Relaxed surfaces of Bi3InTe4 (Pm)

Miller indices refer to the conventional cell with roughly a = 7.7 Å, b = 4.5 Å, c = 24.3 Å, beta = 90.5°. A slab's termination, or an adsorbate's site, needn't be the most stable one. Unless it was free, the lattice is the bulk crystal's, which may come from another functional.

A (001) slab (9 Bi, 3 In and 12 Te atoms), relaxed in RPBE with the first 16 atoms held:
24
Lattice="4.3629 0 0 0 7.5663 0 0 0 36.1962" pbc="T T F"
Te 0 7.509 10.911
Te 2.181 3.864 10.983
Bi 2.181 1.284 12.943
Bi 0 5.069 13.015
Te 0 2.519 14.754
Te 2.181 6.341 14.791
Bi 0 0.005 17.372
Bi 2.181 3.785 17.355
Bi 2.181 1.271 19.096
Bi 0 5.045 19.085
Te 0 2.52 21.677
Te 2.181 6.311 21.678
Bi 0 0.003 23.465
Bi 2.181 3.785 23.462
Te 2.181 1.273 25.507
Te 0 5.043 25.505
Te 2.181 1.299 7.132
Te 0 5.144 7.239
Bi 0 2.582 8.843
In 2.181 6.391 8.807
In 0 2.51 27.567
In 2.181 6.293 27.561
Te 2.181 3.774 29.049
Te 0 7.554 29.046

A (001) slab with H added as an adsorbate (18 Bi, 1 H, 6 In and 24 Te atoms), relaxed in RPBE with the first 40 atoms held:
49
Lattice="-8.7259 0 0 -4.3629 -7.5663 0 0 0 36.1962" pbc="T T F"
Te -10.907 -6.267 5.882
Te -6.544 -6.267 5.882
Te -8.726 -2.422 5.989
Te -4.363 -2.422 5.989
Bi -8.726 -4.984 7.593
Bi -4.363 -4.984 7.593
In -6.544 -1.175 7.557
In -2.181 -1.175 7.557
Te -6.544 -3.703 9.733
Te -2.181 -3.703 9.733
Te -8.726 -0.057 9.661
Te -4.363 -0.057 9.661
Bi -10.907 -6.282 11.693
Bi -6.544 -6.282 11.693
Bi -8.726 -2.497 11.765
Bi -4.363 -2.497 11.765
Te -8.726 -5.047 13.504
Te -4.363 -5.047 13.504
Te -6.544 -1.226 13.541
Te -2.181 -1.226 13.541
Bi -8.726 -7.561 16.122
Bi -4.363 -7.561 16.122
Bi -6.544 -3.782 16.105
Bi -2.181 -3.782 16.105
Bi -10.907 -6.296 17.846
Bi -6.544 -6.296 17.846
Bi -8.726 -2.521 17.835
Bi -4.363 -2.521 17.835
Te -8.726 -5.046 20.427
Te -4.363 -5.046 20.427
Te -6.544 -1.256 20.428
Te -2.181 -1.256 20.428
Bi -8.726 -7.564 22.215
Bi -4.363 -7.564 22.215
Bi -6.544 -3.782 22.212
Bi -2.181 -3.782 22.212
Te -10.907 -6.294 24.257
Te -6.544 -6.294 24.257
Te -8.726 -2.524 24.255
Te -4.363 -2.524 24.255
In -2.181 -1.07 26.23
In -8.571 -5.183 26.269
In -4.518 -5.183 26.269
In -6.544 -1.308 26.277
Te -10.907 -3.804 27.592
Te -6.544 -3.797 27.857
Te -8.694 -0.056 27.858
Te -4.395 -0.056 27.858
H -10.907 -3.915 29.276

A (001) slab with H added as an adsorbate (18 Bi, 1 H, 6 In and 24 Te atoms), relaxed in RPBE with the first 40 atoms held:
49
Lattice="-8.7259 0 0 -4.3629 -7.5663 0 0 0 36.1962" pbc="T T F"
Te -10.907 -3.793 5.897
Te -6.544 -3.793 5.897
Te -8.726 -0.013 5.9
Te -4.363 -0.013 5.9
In -8.726 -5.057 7.38
In -4.363 -5.057 7.38
In -6.544 -1.274 7.385
In -2.181 -1.274 7.385
Te -10.907 -6.294 9.439
Te -6.544 -6.294 9.439
Te -8.726 -2.524 9.441
Te -4.363 -2.524 9.441
Bi -8.726 -7.564 11.481
Bi -4.363 -7.564 11.481
Bi -6.544 -3.782 11.484
Bi -2.181 -3.782 11.484
Te -8.726 -5.046 13.27
Te -4.363 -5.046 13.27
Te -6.544 -1.256 13.268
Te -2.181 -1.256 13.268
Bi -10.907 -6.296 15.85
Bi -6.544 -6.296 15.85
Bi -8.726 -2.521 15.861
Bi -4.363 -2.521 15.861
Bi -8.726 -7.561 17.574
Bi -4.363 -7.561 17.574
Bi -6.544 -3.782 17.591
Bi -2.181 -3.782 17.591
Te -8.726 -5.047 20.192
Te -4.363 -5.047 20.192
Te -6.544 -1.226 20.155
Te -2.181 -1.226 20.155
Bi -8.726 -2.497 21.931
Bi -4.363 -2.497 21.931
Bi -10.907 -6.282 22.003
Bi -6.544 -6.282 22.003
Te -6.544 -3.703 23.964
Te -2.181 -3.703 23.964
Te -8.726 -0.057 24.035
Te -4.363 -0.057 24.035
H -2.192 -1.211 25.27
Bi -8.721 -5.004 26.12
Bi -4.362 -5.005 26.119
In -6.546 -1.175 26.112
In -2.183 -1.229 27.02
Te -10.903 -6.289 27.807
Te -8.541 -2.53 27.925
Te -4.551 -2.53 27.925
Te -6.54 -6.114 28.035

A (001) slab (18 Bi, 6 In and 24 Te atoms), relaxed in RPBE with the first 40 atoms held:
48
Lattice="-8.7259 0 0 -4.3629 -7.5663 0 0 0 36.1962" pbc="T T F"
Te -10.907 -6.267 5.882
Te -6.544 -6.267 5.882
Te -8.726 -2.422 5.989
Te -4.363 -2.422 5.989
Bi -8.726 -4.984 7.593
Bi -4.363 -4.984 7.593
In -6.544 -1.175 7.557
In -2.181 -1.175 7.557
Te -6.544 -3.703 9.733
Te -2.181 -3.703 9.733
Te -8.726 -0.057 9.661
Te -4.363 -0.057 9.661
Bi -10.907 -6.282 11.693
Bi -6.544 -6.282 11.693
Bi -8.726 -2.497 11.765
Bi -4.363 -2.497 11.765
Te -8.726 -5.047 13.504
Te -4.363 -5.047 13.504
Te -6.544 -1.226 13.541
Te -2.181 -1.226 13.541
Bi -8.726 -7.561 16.122
Bi -4.363 -7.561 16.122
Bi -6.544 -3.782 16.105
Bi -2.181 -3.782 16.105
Bi -10.907 -6.296 17.846
Bi -6.544 -6.296 17.846
Bi -8.726 -2.521 17.835
Bi -4.363 -2.521 17.835
Te -8.726 -5.046 20.427
Te -4.363 -5.046 20.427
Te -6.544 -1.256 20.428
Te -2.181 -1.256 20.428
Bi -8.726 -7.564 22.215
Bi -4.363 -7.564 22.215
Bi -6.544 -3.782 22.212
Bi -2.181 -3.782 22.212
Te -10.907 -6.294 24.257
Te -6.544 -6.294 24.257
Te -8.726 -2.524 24.255
Te -4.363 -2.524 24.255
In -8.723 -5.046 26.311
In -4.366 -5.046 26.311
In -6.544 -1.254 26.306
In -2.181 -1.263 26.309
Te -10.907 -3.788 27.792
Te -6.544 -3.78 27.791
Te -4.361 -0.001 27.795
Te -0.001 -0.001 27.795

A (001) slab with OH added as an adsorbate (18 Bi, 1 H, 6 In, 1 O and 24 Te atoms), relaxed in RPBE with the first 40 atoms held:
50
Lattice="-8.7259 0 0 -4.3629 -7.5663 0 0 0 36.1962" pbc="T T F"
Te -10.907 -6.267 5.882
Te -6.544 -6.267 5.882
Te -8.726 -2.422 5.989
Te -4.363 -2.422 5.989
Bi -8.726 -4.984 7.593
Bi -4.363 -4.984 7.593
In -6.544 -1.175 7.557
In -2.181 -1.175 7.557
Te -6.544 -3.703 9.733
Te -2.181 -3.703 9.733
Te -8.726 -0.057 9.661
Te -4.363 -0.057 9.661
Bi -10.907 -6.282 11.693
Bi -6.544 -6.282 11.693
Bi -8.726 -2.497 11.765
Bi -4.363 -2.497 11.765
Te -8.726 -5.047 13.504
Te -4.363 -5.047 13.504
Te -6.544 -1.226 13.541
Te -2.181 -1.226 13.541
Bi -8.726 -7.561 16.122
Bi -4.363 -7.561 16.122
Bi -6.544 -3.782 16.105
Bi -2.181 -3.782 16.105
Bi -10.907 -6.296 17.846
Bi -6.544 -6.296 17.846
Bi -8.726 -2.521 17.835
Bi -4.363 -2.521 17.835
Te -8.726 -5.046 20.427
Te -4.363 -5.046 20.427
Te -6.544 -1.256 20.428
Te -2.181 -1.256 20.428
Bi -8.726 -7.564 22.215
Bi -4.363 -7.564 22.215
Bi -6.544 -3.782 22.212
Bi -2.181 -3.782 22.212
Te -10.907 -6.294 24.257
Te -6.544 -6.294 24.257
Te -8.726 -2.524 24.255
Te -4.363 -2.524 24.255
In -8.642 -4.982 26.247
In -4.447 -4.982 26.247
In -6.544 -1.338 26.244
Te -12.865 -7.42 27.863
Te -8.95 -7.42 27.863
Te -10.907 -4.062 27.887
Te -6.544 -3.763 27.85
In -2.181 -1.28 28.422
O -2.181 -1.425 30.472
H -2.181 -0.555 30.904

A (010) slab with Bi10Te4 beyond the crystal's formula (34 Bi, 8 In and 36 Te atoms), relaxed in r2SCAN+rVV10:
78
Lattice="7.5663 0 0 -0.0637 24.6229 0 0 0 31.9118" pbc="T T F"
Bi 2.702 18.823 7.511
Bi 0.848 21.161 7.542
Te 2.71 22.796 9.123
Bi 4.68 20.507 9.167
Te 4.917 8.387 9.29
Bi 0.246 18.756 9.323
Bi 7.545 0.167 9.642
Te 5.373 2.188 9.592
Bi 2.785 10.229 9.652
Te 4.435 11.916 11.369
Te 1.377 1.925 11.496
Te 3.352 5.317 11.494
Te 6.388 15.894 11.458
Bi 3.846 18.677 11.46
Te 6.355 22.861 11.517
Bi 3.866 0.153 11.583
Te 1.216 8.656 11.626
In 6.037 9.5 11.612
Bi 1.246 14.315 11.724
Bi 1.338 20.333 11.658
In 5.679 3.87 11.881
Te 7.29 5.475 13.597
Te 0.114 12.395 13.716
Bi 5.156 14.421 13.73
Te 2.565 16.048 13.731
Bi 0.067 18.526 13.736
Bi 5.126 20.239 13.741
Te 2.562 22.83 13.685
Bi 0.105 0.011 13.788
Te 5.04 1.839 13.831
In 2.267 4.232 13.819
Bi 2.69 10.232 13.86
Te 5.033 8.385 13.965
Te 1.363 1.991 15.956
In 6.166 3.943 15.956
Te 3.611 5.495 15.956
Te 1.365 8.568 15.956
In 6.426 10.255 15.956
Te 3.913 12.313 15.956
Bi 1.393 14.135 15.956
Te 6.363 16.037 15.956
Bi 3.836 18.592 15.956
Bi 1.276 20.229 15.956
Te 6.371 22.836 15.956
Bi 3.702 24.398 15.956
Te 5.033 8.385 17.946
Bi 0.105 0.011 18.124
Te 5.04 1.839 18.081
In 2.267 4.232 18.093
Bi 2.69 10.232 18.051
Te 0.114 12.395 18.196
Bi 5.156 14.421 18.181
Te 2.565 16.048 18.181
Bi 0.067 18.526 18.176
Bi 5.126 20.239 18.17
Te 2.562 22.83 18.227
Te 7.29 5.475 18.315
In 5.679 3.87 20.031
Bi 1.246 14.315 20.188
Bi 3.866 0.153 20.329
Te 1.216 8.656 20.286
In 6.037 9.5 20.3
Bi 1.338 20.333 20.254
Te 1.377 1.925 20.415
Te 3.352 5.317 20.418
Te 6.355 22.861 20.395
Te 4.435 11.916 20.543
Te 6.388 15.894 20.453
Bi 3.846 18.677 20.452
Bi 7.545 0.167 22.27
Te 5.373 2.188 22.32
Bi 2.785 10.229 22.26
Te 4.917 8.387 22.621
Bi 0.246 18.756 22.589
Bi 4.68 20.507 22.745
Te 2.71 22.796 22.788
Bi 2.702 18.823 24.4
Bi 0.848 21.161 24.37

A (010) slab with Bi8Te6 beyond the crystal's formula (32 Bi, 8 In and 38 Te atoms), relaxed in r2SCAN+rVV10:
78
Lattice="7.5663 0 0 -0.0637 24.6229 0 0 0 27.5488" pbc="T T F"
Te 2.528 15.794 7.029
Te 2.413 22.99 7.104
Bi 5.073 14.388 7.306
Bi 7.408 24.273 7.301
Te 7.516 12.045 7.438
Bi 7.494 18.521 7.412
Te 5.221 8.342 7.485
Bi 2.866 9.943 7.528
Bi 5.223 20.465 7.474
Te 1.018 1.777 8.992
Te 3.91 12.323 9.197
Bi 1.319 14.118 9.159
Te 6.453 16.202 9.213
Bi 3.567 0.055 9.294
Te 3.105 4.638 9.252
In 6.621 10.033 9.254
In 5.968 3.885 9.399
Bi 3.766 18.568 9.375
Bi 1.306 20.337 9.378
Te 6.143 22.649 9.404
Te 1.478 8.457 9.628
Te 2.569 16.08 11.49
Te 2.482 22.977 11.469
Bi 7.522 0.181 11.61
Te 7.087 5.599 11.643
Te 5.293 8.991 11.629
Bi 5.075 14.48 11.595
Bi 0.027 18.689 11.604
Bi 4.983 20.211 11.624
Te 5.04 1.965 11.668
Bi 2.632 10.384 11.653
Te 0.055 12.408 11.668
In 2.075 4.492 11.766
Bi 3.834 0.038 13.774
Te 1.297 2.162 13.774
In 5.953 3.98 13.774
Te 3.62 5.716 13.774
Te 1.341 8.719 13.774
In 6.541 10.517 13.774
Te 3.946 12.529 13.774
Bi 1.316 14.323 13.774
Te 6.354 16.161 13.774
Bi 3.713 18.493 13.774
Bi 1.309 20.354 13.774
Te 6.307 22.951 13.774
In 2.075 4.492 15.783
Bi 7.522 0.181 15.939
Te 5.04 1.965 15.881
Te 7.087 5.599 15.906
Te 5.293 8.991 15.92
Bi 2.632 10.384 15.895
Te 0.055 12.408 15.881
Bi 0.027 18.689 15.945
Bi 4.983 20.211 15.925
Bi 5.075 14.48 15.954
Te 2.569 16.08 16.059
Te 2.482 22.977 16.08
Te 1.478 8.457 17.921
In 5.968 3.885 18.149
Te 6.143 22.649 18.144
Bi 3.766 18.568 18.174
Bi 1.306 20.337 18.17
Bi 3.567 0.055 18.255
Te 3.105 4.638 18.297
In 6.621 10.033 18.295
Te 6.453 16.202 18.336
Te 3.91 12.323 18.352
Bi 1.319 14.118 18.39
Te 1.018 1.777 18.557
Bi 2.866 9.943 20.021
Te 5.221 8.342 20.064
Te 7.516 12.045 20.11
Bi 7.494 18.521 20.137
Bi 5.223 20.465 20.075
Bi 5.073 14.388 20.243
Bi 7.408 24.273 20.248
Te 2.413 22.99 20.445
Te 2.528 15.794 20.52

A (001) slab with N added as an adsorbate (18 Bi, 6 In, 1 N and 24 Te atoms), relaxed in RPBE with the first 40 atoms held:
49
Lattice="-8.7259 0 0 -4.3629 -7.5663 0 0 0 36.1962" pbc="T T F"
Te -10.907 -3.793 5.897
Te -6.544 -3.793 5.897
Te -8.726 -0.013 5.9
Te -4.363 -0.013 5.9
In -8.726 -5.057 7.38
In -4.363 -5.057 7.38
In -6.544 -1.274 7.385
In -2.181 -1.274 7.385
Te -10.907 -6.294 9.439
Te -6.544 -6.294 9.439
Te -8.726 -2.524 9.441
Te -4.363 -2.524 9.441
Bi -8.726 -7.564 11.481
Bi -4.363 -7.564 11.481
Bi -6.544 -3.782 11.484
Bi -2.181 -3.782 11.484
Te -8.726 -5.046 13.27
Te -4.363 -5.046 13.27
Te -6.544 -1.256 13.268
Te -2.181 -1.256 13.268
Bi -10.907 -6.296 15.85
Bi -6.544 -6.296 15.85
Bi -8.726 -2.521 15.861
Bi -4.363 -2.521 15.861
Bi -8.726 -7.561 17.574
Bi -4.363 -7.561 17.574
Bi -6.544 -3.782 17.591
Bi -2.181 -3.782 17.591
Te -8.726 -5.047 20.192
Te -4.363 -5.047 20.192
Te -6.544 -1.226 20.155
Te -2.181 -1.226 20.155
Bi -8.726 -2.497 21.931
Bi -4.363 -2.497 21.931
Bi -10.907 -6.282 22.003
Bi -6.544 -6.282 22.003
Te -6.544 -3.703 23.964
Te -2.181 -3.703 23.964
Te -8.726 -0.057 24.035
Te -4.363 -0.057 24.035
N -2.181 -3.608 26.003
In -6.544 -1.338 26.107
Bi -8.858 -5.006 26.468
Bi -4.231 -5.006 26.468
In -2.181 -1.724 27.197
Te -10.907 -6.567 28.031
Te -6.544 -6.555 28.006
Te -8.387 -2.636 28.236
Te -4.701 -2.636 28.236

A (001) slab with N added as an adsorbate (18 Bi, 6 In, 1 N and 24 Te atoms), relaxed in RPBE with the first 40 atoms held:
49
Lattice="-8.7259 0 0 -4.3629 -7.5663 0 0 0 36.1962" pbc="T T F"
Te -10.907 -3.793 5.897
Te -6.544 -3.793 5.897
Te -8.726 -0.013 5.9
Te -4.363 -0.013 5.9
In -8.726 -5.057 7.38
In -4.363 -5.057 7.38
In -6.544 -1.274 7.385
In -2.181 -1.274 7.385
Te -10.907 -6.294 9.439
Te -6.544 -6.294 9.439
Te -8.726 -2.524 9.441
Te -4.363 -2.524 9.441
Bi -8.726 -7.564 11.481
Bi -4.363 -7.564 11.481
Bi -6.544 -3.782 11.484
Bi -2.181 -3.782 11.484
Te -8.726 -5.046 13.27
Te -4.363 -5.046 13.27
Te -6.544 -1.256 13.268
Te -2.181 -1.256 13.268
Bi -10.907 -6.296 15.85
Bi -6.544 -6.296 15.85
Bi -8.726 -2.521 15.861
Bi -4.363 -2.521 15.861
Bi -8.726 -7.561 17.574
Bi -4.363 -7.561 17.574
Bi -6.544 -3.782 17.591
Bi -2.181 -3.782 17.591
Te -8.726 -5.047 20.192
Te -4.363 -5.047 20.192
Te -6.544 -1.226 20.155
Te -2.181 -1.226 20.155
Bi -8.726 -2.497 21.931
Bi -4.363 -2.497 21.931
Bi -10.907 -6.282 22.003
Bi -6.544 -6.282 22.003
Te -6.544 -3.703 23.964
Te -2.181 -3.703 23.964
Te -8.726 -0.057 24.035
Te -4.363 -0.057 24.035
Bi -8.726 -5.07 26.024
N -8.726 -0.379 26.066
Bi -4.363 -5.308 26.369
In -6.908 -1.184 27.124
In -1.818 -1.184 27.124
Te -4.363 -2.478 27.755
Te -10.783 -6.095 28.165
Te -6.669 -6.095 28.165
Te -8.726 -2.918 28.518

A (001) slab with C added as an adsorbate (18 Bi, 1 C, 6 In and 24 Te atoms), relaxed in RPBE with the first 40 atoms held:
49
Lattice="-8.7259 0 0 -4.3629 -7.5663 0 0 0 36.1962" pbc="T T F"
Te -10.907 -6.267 5.882
Te -6.544 -6.267 5.882
Te -8.726 -2.422 5.989
Te -4.363 -2.422 5.989
Bi -8.726 -4.984 7.593
Bi -4.363 -4.984 7.593
In -6.544 -1.175 7.557
In -2.181 -1.175 7.557
Te -6.544 -3.703 9.733
Te -2.181 -3.703 9.733
Te -8.726 -0.057 9.661
Te -4.363 -0.057 9.661
Bi -10.907 -6.282 11.693
Bi -6.544 -6.282 11.693
Bi -8.726 -2.497 11.765
Bi -4.363 -2.497 11.765
Te -8.726 -5.047 13.504
Te -4.363 -5.047 13.504
Te -6.544 -1.226 13.541
Te -2.181 -1.226 13.541
Bi -8.726 -7.561 16.122
Bi -4.363 -7.561 16.122
Bi -6.544 -3.782 16.105
Bi -2.181 -3.782 16.105
Bi -10.907 -6.296 17.846
Bi -6.544 -6.296 17.846
Bi -8.726 -2.521 17.835
Bi -4.363 -2.521 17.835
Te -8.726 -5.046 20.427
Te -4.363 -5.046 20.427
Te -6.544 -1.256 20.428
Te -2.181 -1.256 20.428
Bi -8.726 -7.564 22.215
Bi -4.363 -7.564 22.215
Bi -6.544 -3.782 22.212
Bi -2.181 -3.782 22.212
Te -10.907 -6.294 24.257
Te -6.544 -6.294 24.257
Te -8.726 -2.524 24.255
Te -4.363 -2.524 24.255
In -8.725 -5.041 26.109
In -4.363 -5.22 26.272
In -6.69 -1.175 26.253
In -2.038 -1.176 26.25
Te -0.004 -0.007 28.01
Te -6.175 -3.567 28.13
Te -2.55 -3.568 28.13
Te -4.364 -0.429 28.127
C -4.362 -2.521 28.293

A (113) slab (36 Bi, 12 In and 48 Te atoms), relaxed in r2SCAN+rVV10 with the first 38 atoms held:
96
Lattice="8.7341 0 0 -2.2511 27.1215 0 0 0 28.3813" pbc="T T F"
Te -0.006 4.035 11.542
Te 4.371 4.034 11.547
Bi 2.183 1.663 11.836
Bi 6.547 1.661 11.834
Te 2.113 26.67 12.245
Te 6.485 26.67 12.249
Bi -0.064 23.723 12.275
Bi 4.303 23.715 12.272
Te -0.062 18.699 12.73
Bi 2.118 21.664 12.71
Bi 6.489 21.669 12.715
Te 4.331 18.722 12.757
Bi 6.504 16.576 13.147
Bi 2.146 16.601 13.164
Te 4.255 14.209 13.398
Te 0.015 14.239 13.493
In 2.16 11.874 13.763
Bi 6.525 11.866 13.758
Te 2.174 6.561 14.093
Te 6.544 6.579 14.103
Te 4.287 9.871 14.189
Te 0.028 9.937 14.289
In -0.012 4.737 14.635
In 4.363 4.745 14.644
Te 2.192 2.449 14.979
Te 6.549 2.45 14.973
Bi 0.004 0.078 15.268
Bi 4.368 0.077 15.265
Bi 2.124 22.13 15.703
Bi 6.491 22.138 15.707
Te -0.067 25.086 15.676
Te 4.306 25.086 15.68
Bi -0.061 20.08 16.142
Bi 4.31 20.085 16.147
Te 2.151 17.137 16.188
Te 6.492 17.115 16.161
Bi -0.034 15.017 16.595
Bi 4.325 14.992 16.578
Te 1.368 9.641 6.872
Te 5.749 9.716 6.919
In 3.564 8.612 8.17
In 7.927 8.59 8.181
Te 2.236 5.835 8.408
Te 6.621 5.855 8.392
Bi -0.068 3.601 8.612
Bi 4.285 3.577 8.633
Te 2.215 1.367 8.839
Te 6.585 1.368 8.843
Te 2.126 20.465 9.28
Te 6.507 20.467 9.281
Bi -0.032 23.558 9.271
Bi 4.335 23.56 9.268
Bi 2.153 25.663 9.294
Bi 6.52 25.656 9.28
Bi -0.048 18.543 9.756
Bi 4.318 18.502 9.796
Te 2.216 15.916 10.115
Te 6.389 15.892 10.126
Bi -0.038 13.649 10.411
In 4.293 13.765 10.581
Te 6.41 11.678 10.701
Te 2.209 11.697 10.792
Te 4.122 8.465 10.938
Te -0.258 8.526 10.963
In 1.909 6.622 11.2
In 6.31 6.603 11.205
Te 2.109 12.606 16.859
Te 6.536 12.705 16.914
In 0.103 9.958 17.204
Bi 4.424 10.162 17.266
Te 6.596 8.083 17.422
Te 0.003 4.912 17.589
Te 2.298 8.044 17.553
Te 4.375 4.875 17.658
In 2.183 2.946 17.804
In 6.564 2.937 17.797
Te 4.374 0.868 18.336
Te 0.009 0.916 18.376
Bi -0.058 25.312 18.645
Bi 4.302 25.314 18.647
Bi 2.107 18.103 19.137
Bi 6.492 18.071 19.125
Bi -0.079 20.207 19.133
Te 6.488 23.392 19.149
Bi 4.309 20.199 19.151
Te 2.123 23.393 19.152
Te 4.292 15.256 19.586
Te -0.053 15.353 19.619
Bi 2.223 13.04 19.824
Bi 6.567 13.103 19.87
Te -0.192 10.683 20.02
In 6.994 8.009 20.234
Te 4.358 11.002 20.363
Bi 2.404 8.353 20.542
Te 0.32 6.427 21.225
Te 4.74 6.852 21.391

A (213) slab (36 Bi, 12 In and 48 Te atoms), relaxed in r2SCAN+rVV10 with the first 37 atoms held:
96
Lattice="11.5495 0 0 -1.7023 26.0891 0 0 0 25.9769" pbc="T T F"
Bi 5.722 20.888 10.909
Bi 8.199 22.628 11.016
Te 9.01 10.115 11.154
Bi -0.023 11.795 11.288
Te -0.876 25.309 11.45
Te 2.484 13.868 11.549
Bi 3.299 1.026 11.576
Bi 4.919 15.935 11.721
Te 5.778 3.099 11.803
Te 7.395 17.748 11.853
In 8.244 5.095 11.987
Te 10.717 6.609 12.012
Bi 9.852 20.421 12.263
Bi 0.776 22.164 12.368
Te 1.669 9.707 12.625
In 4.105 11.331 12.642
Te 6.514 13.37 12.771
Te 3.246 24.837 12.794
Bi 7.423 0.552 12.922
Te 9.897 2.628 13.143
Bi 9.039 15.437 13.052
Te -0.047 17.253 13.17
In 0.815 4.614 13.326
Te 3.292 6.119 13.352
Bi 2.426 19.943 13.606
Bi 4.902 21.684 13.714
Te 5.714 9.17 13.851
Bi 8.23 10.85 13.986
Te 7.377 24.364 14.148
Te -0.813 12.924 14.247
Bi 0.003 0.081 14.274
Bi 1.623 14.99 14.418
Te 2.482 2.154 14.501
Te 4.099 16.803 14.551
In 4.947 4.15 14.684
Te 7.421 5.665 14.709
Bi 6.555 19.476 14.96
Te 8.237 12.299 7.103
Te 1.1 15.181 7.35
Te 6.535 19.155 7.709
In -0.806 13.128 7.81
Bi 4.282 17.336 7.832
Bi 9.351 21.606 8.411
Te 0.871 10.949 8.53
Bi 3.244 12.791 8.598
Te 2.3 7.115 8.673
Bi -0.135 23.744 8.728
Te 4.115 0.403 8.78
Te 9.425 4.129 8.899
Te 5.72 15 8.872
Bi 8.297 17.235 9.046
Bi 6.468 2.041 9.095
Te -0.836 18.964 9.058
In 0.158 5.624 9.589
Bi 1.787 21.605 9.59
Te 4.855 10.677 9.848
In 7.395 12.151 9.852
Te 6.585 26.015 9.998
Bi 0.786 16.183 10.124
Bi 4.13 23.421 10.192
Te 9.73 14.415 10.273
Bi 10.734 1.874 10.373
Te 6.675 6.893 10.383
Te 3.198 18.172 10.427
Te 1.781 3.501 10.631
In 4.019 6.266 10.668
In 0.583 9.518 15.167
Bi 9.18 21.022 15.171
Te 3.242 12.32 15.394
Te 9.571 8.693 15.48
Te 0.049 23.918 15.505
Te 6.69 1.66 15.706
Bi 5.782 14.074 15.658
Bi -0.778 18.462 15.868
Bi 2.511 25.699 15.948
Te 8.143 16.174 15.96
Te -0.182 4.969 16.264
Bi 1.506 20.393 16.422
In 8.752 3.905 16.464
Bi 4.727 10.024 16.468
Te 7.379 11.959 16.881
Bi 9.924 14.072 16.93
Te 2.29 8.42 16.96
Te 4.12 22.979 17.009
Bi 6.454 24.808 16.958
In 1.704 2.93 17.122
Te 0.831 15.683 17.237
Bi 3.425 18.211 17.215
Te 10.854 0.93 17.323
Te 3.908 4.954 17.312
Bi 5.524 20.357 17.654
In 5.502 2.843 18.15
Te 8.205 22.826 18.214
Bi -1.068 24.62 18.175
Te 3.42 0.945 18.575
Te 7.972 3.526 19.116

A (113) slab (36 Bi, 12 In and 48 Te atoms), relaxed in r2SCAN+rVV10 with the first 36 atoms held:
96
Lattice="8.7341 0 0 -2.2511 27.1215 0 0 0 28.2026" pbc="T T F"
Te 6.466 11.456 11.704
Te 2.208 11.521 11.803
In 2.168 6.321 12.15
In 6.542 6.33 12.159
Te -0.006 4.035 12.488
Te 4.371 4.034 12.493
Bi 2.183 1.663 12.782
Bi 6.547 1.661 12.78
Bi -0.064 23.723 13.221
Bi 4.303 23.715 13.218
Te 2.113 26.67 13.191
Te 6.485 26.67 13.195
Te -0.062 18.699 13.676
Te 4.331 18.722 13.703
Bi 2.118 21.664 13.657
Bi 6.489 21.669 13.661
Bi 2.146 16.601 14.11
Bi 6.504 16.576 14.093
Te 4.255 14.209 14.344
Te 0.015 14.239 14.439
In 2.16 11.874 14.709
Bi 6.525 11.866 14.704
Te 2.174 6.561 15.039
Te 6.544 6.579 15.049
Te 4.287 9.871 15.135
Te 0.028 9.937 15.235
In -0.012 4.737 15.581
In 4.363 4.745 15.59
Te 2.192 2.449 15.925
Te 6.549 2.45 15.919
Bi 0.004 0.078 16.214
Bi 4.368 0.077 16.211
Bi 2.124 22.13 16.649
Te -0.067 25.086 16.623
Te 4.306 25.086 16.626
Bi 6.491 22.138 16.653
Bi 2.115 19.398 7.306
Te 4.377 17.544 7.568
Te -0.141 17.579 7.557
Te 1.651 9.551 7.856
Te 6.045 9.642 7.917
Bi 2.147 15.203 8.037
In 6.452 15.072 8.215
Te -0.081 13.103 8.328
Te 4.24 13.133 8.526
In -0.53 8.473 9.168
In 3.843 8.523 9.155
Te 2.302 5.752 9.257
Te 6.674 5.771 9.252
Bi 4.338 3.548 9.548
Bi -0.017 3.567 9.53
Te 2.265 1.325 9.804
Te 6.634 1.327 9.807
Te 2.127 20.448 10.076
Te 6.521 20.491 10.247
Bi 4.368 23.549 10.206
Bi -0.014 23.561 10.209
Bi 2.178 25.65 10.246
Bi 6.536 25.66 10.244
Bi -0.149 18.359 10.551
Bi 4.43 18.424 10.566
Te 2.178 15.91 10.976
Te 6.472 16.025 11.065
Bi -0.003 13.459 11.297
In 4.296 13.506 11.396
Te -0.039 8.273 11.92
Te 4.319 8.255 11.905
Bi -0.063 20.041 16.952
Bi 4.327 20.056 16.965
Te 6.552 17.114 17.33
Te 2.247 17.062 17.398
Te 2.166 12.639 17.573
Bi 4.305 14.781 17.685
Bi 0.03 14.89 17.69
In -0.295 9.641 18.004
Bi 4.206 10.068 18.127
Te 6.782 12.422 18.088
Te -0.064 4.882 18.604
Te 4.277 4.893 18.596
In 2.128 2.937 18.744
In 6.49 2.966 18.733
Te 6.282 8.1 18.805
Te 1.985 8.363 18.936
Te 0.026 0.876 19.292
Te 4.407 0.894 19.3
Bi -0.06 25.307 19.591
Bi 4.303 25.301 19.592
Bi -0.029 20.164 19.97
Bi 4.411 20.204 19.976
Bi 6.548 18.029 20.144
Te 2.136 23.367 20.058
Te 6.511 23.386 20.08
Bi 2.21 18.138 20.215
Te 4.254 14.983 20.622
Te 0.098 15.147 20.656
Bi 6.606 13.328 20.867
